Relaxed structures: Fm-3m Ar(100) on Fd-3m La2Hf2O7(110)

6 cells of Ar(100) on 1 of La2Hf2O7(110), with [011] along [1-10]; the film is strained by +3.7% and −2.2% in the plane and −1.2% along its normal. The learned potential PET-MAD placed the film on the substrate, for up to three pairs of terminations. DFT then relaxed up to 6 Å on each side of the interface, with the rest of the substrate held and the rest of the film rigid, and the same atoms of each slab alone.

The interface (Ar42Hf20La20O70), relaxed in r2SCAN+rVV10:
152
Lattice="7.5917 0 0 0 10.7363 0 0 0 51.2" pbc="T T F"
O 1.687 8.109 6.788
O 5.905 8.106 6.793
La 3.79 9.571 6.998
Hf 7.59 9.229 7.132
O 1.476 0.012 7.349
O 6.118 0.011 7.348
O 3.797 0.723 8.627
La 1.924 6.697 8.76
La 5.668 6.697 8.759
O 3.793 8.301 8.815
Hf 5.788 1.2 8.95
O 0 2.124 8.88
O 3.796 5.185 8.869
O 0.001 5.505 8.897
O 0.002 8.545 8.944
Hf 1.805 1.203 8.95
O 2.256 2.701 10.315
O 5.335 2.703 10.312
O 1.581 10.7 10.452
O 6.01 10.699 10.454
La 7.59 4.045 10.615
Hf 3.795 4.097 10.64
Hf 0 9.323 10.842
La 3.795 9.255 10.856
O 2.236 5.364 11.137
O 5.355 5.362 11.139
O 1.579 8.074 11.128
O 6.014 8.072 11.125
O 3.796 0 12.661
La 1.898 1.342 12.661
La 5.694 1.342 12.661
O 0 2.684 12.661
O 3.796 3.165 12.661
O 0 5.849 12.661
Hf 1.898 6.71 12.661
Hf 5.694 6.71 12.661
O 3.796 7.572 12.661
O 0 10.256 12.661
O 2.238 5.368 14.219
O 5.354 5.368 14.219
O 1.558 8.052 14.219
O 6.034 8.052 14.219
La 0 4.026 14.559
Hf 3.796 4.026 14.559
Hf 0 9.394 14.559
La 3.796 9.394 14.559
O 1.558 0 14.899
O 6.034 0 14.899
O 2.238 2.684 14.899
O 5.354 2.684 14.899
O 3.796 0.481 16.457
Hf 1.898 1.342 16.457
Hf 5.694 1.342 16.457
O 0 2.203 16.457
O 3.796 4.887 16.457
O 0 5.368 16.457
La 1.898 6.71 16.457
La 5.694 6.71 16.457
O 3.796 8.052 16.457
O 0 8.533 16.457
O 1.558 0 18.015
O 6.034 0 18.015
O 2.238 2.684 18.015
O 5.354 2.684 18.015
La 0 4.026 18.355
Hf 3.796 4.026 18.355
Hf 0 9.394 18.355
La 3.796 9.394 18.355
O 2.238 5.368 18.695
O 5.354 5.368 18.695
O 1.558 8.052 18.695
O 6.034 8.052 18.695
O 3.795 0.033 20.246
O -0.001 5.877 20.207
Hf 1.887 6.661 20.249
Hf 5.704 6.661 20.249
O -0.001 10.291 20.25
La 1.928 1.437 20.252
La 5.662 1.437 20.252
O 7.591 2.729 20.308
O 3.795 3.191 20.291
O 3.795 7.569 20.251
O 2.218 5.346 21.793
O 5.371 5.347 21.793
O 1.558 8.049 21.786
O 6.031 8.049 21.786
La 3.794 9.257 22.026
Hf 7.59 9.335 22.045
Hf 3.794 4.12 22.328
La 7.59 4.025 22.37
O 1.603 10.695 22.467
O 5.986 10.696 22.467
O 2.261 2.711 22.624
O 5.327 2.711 22.622
Hf 1.81 1.199 23.967
Hf 5.776 1.199 23.967
O 7.589 2.113 24.024
O 7.59 8.577 23.975
O 3.794 5.206 24.066
O 7.589 5.509 24.079
La 1.911 6.743 24.145
La 5.676 6.743 24.143
O 3.793 8.296 24.086
O 3.793 0.758 24.327
O 1.473 0.022 25.575
O 6.112 0.021 25.573
Hf 7.589 9.248 25.794
La 3.794 9.581 25.924
O 1.688 8.13 26.132
O 5.896 8.132 26.13
Ar 5.674 3.527 26.485
Ar 1.833 3.578 26.489
Ar 3.763 6.241 28.277
Ar 3.712 1.19 28.37
Ar 7.539 6.163 28.446
Ar 7.52 10.635 28.619
Ar 1.896 8.402 30.794
Ar 5.612 8.386 30.855
Ar 1.858 4.792 31.144
Ar 5.579 4.781 31.14
Ar 1.799 1.246 31.318
Ar 5.623 1.237 31.31
Ar 3.716 3.024 33.738
Ar 7.512 3.024 33.738
Ar 3.716 6.602 33.738
Ar 7.512 6.602 33.738
Ar 3.716 10.181 33.738
Ar 7.512 10.181 33.738
Ar 1.819 1.234 36.296
Ar 5.614 1.234 36.296
Ar 1.819 4.813 36.296
Ar 5.614 4.813 36.296
Ar 1.819 8.392 36.296
Ar 5.614 8.392 36.296
Ar 3.716 3.024 38.853
Ar 7.512 3.024 38.853
Ar 3.716 6.602 38.853
Ar 7.512 6.602 38.853
Ar 3.716 10.181 38.853
Ar 7.512 10.181 38.853
Ar 1.79 1.226 41.541
Ar 5.585 1.226 41.541
Ar 1.79 4.804 41.541
Ar 5.585 4.804 41.541
Ar 1.79 8.383 41.541
Ar 5.585 8.383 41.541
Ar 3.664 3.014 44.252
Ar 7.46 3.014 44.252
Ar 3.664 6.592 44.252
Ar 7.46 6.592 44.252
Ar 3.664 10.171 44.252
Ar 7.46 10.171 44.252

The strained slab of Fm-3m Ar(100) alone (Ar42), relaxed in r2SCAN+rVV10:
42
Lattice="7.5917 0 0 0 10.7363 0 0 0 30.24" pbc="T T F"
Ar 3.659 3.027 7.169
Ar 7.446 3.032 7.177
Ar 3.65 6.601 7.179
Ar 7.435 6.605 7.176
Ar 3.656 10.187 7.178
Ar 7.452 10.187 7.177
Ar 1.791 1.242 9.884
Ar 5.592 1.247 9.883
Ar 1.786 4.814 9.882
Ar 5.578 4.819 9.881
Ar 1.786 8.401 9.879
Ar 5.585 8.397 9.882
Ar 3.727 3.045 12.558
Ar 7.523 3.045 12.558
Ar 3.727 6.624 12.558
Ar 7.523 6.624 12.558
Ar 3.727 10.202 12.558
Ar 7.523 10.202 12.558
Ar 1.829 1.256 15.115
Ar 5.625 1.256 15.115
Ar 1.829 4.834 15.115
Ar 5.625 4.834 15.115
Ar 1.829 8.413 15.115
Ar 5.625 8.413 15.115
Ar 3.727 3.045 17.672
Ar 7.523 3.045 17.672
Ar 3.727 6.624 17.672
Ar 7.523 6.624 17.672
Ar 3.727 10.202 17.672
Ar 7.523 10.202 17.672
Ar 1.8 1.247 20.36
Ar 5.596 1.247 20.36
Ar 1.8 4.826 20.36
Ar 5.596 4.826 20.36
Ar 1.8 8.404 20.36
Ar 5.596 8.404 20.36
Ar 3.675 3.035 23.071
Ar 7.471 3.035 23.071
Ar 3.675 6.614 23.071
Ar 7.471 6.614 23.071
Ar 3.675 10.192 23.071
Ar 7.471 10.192 23.071
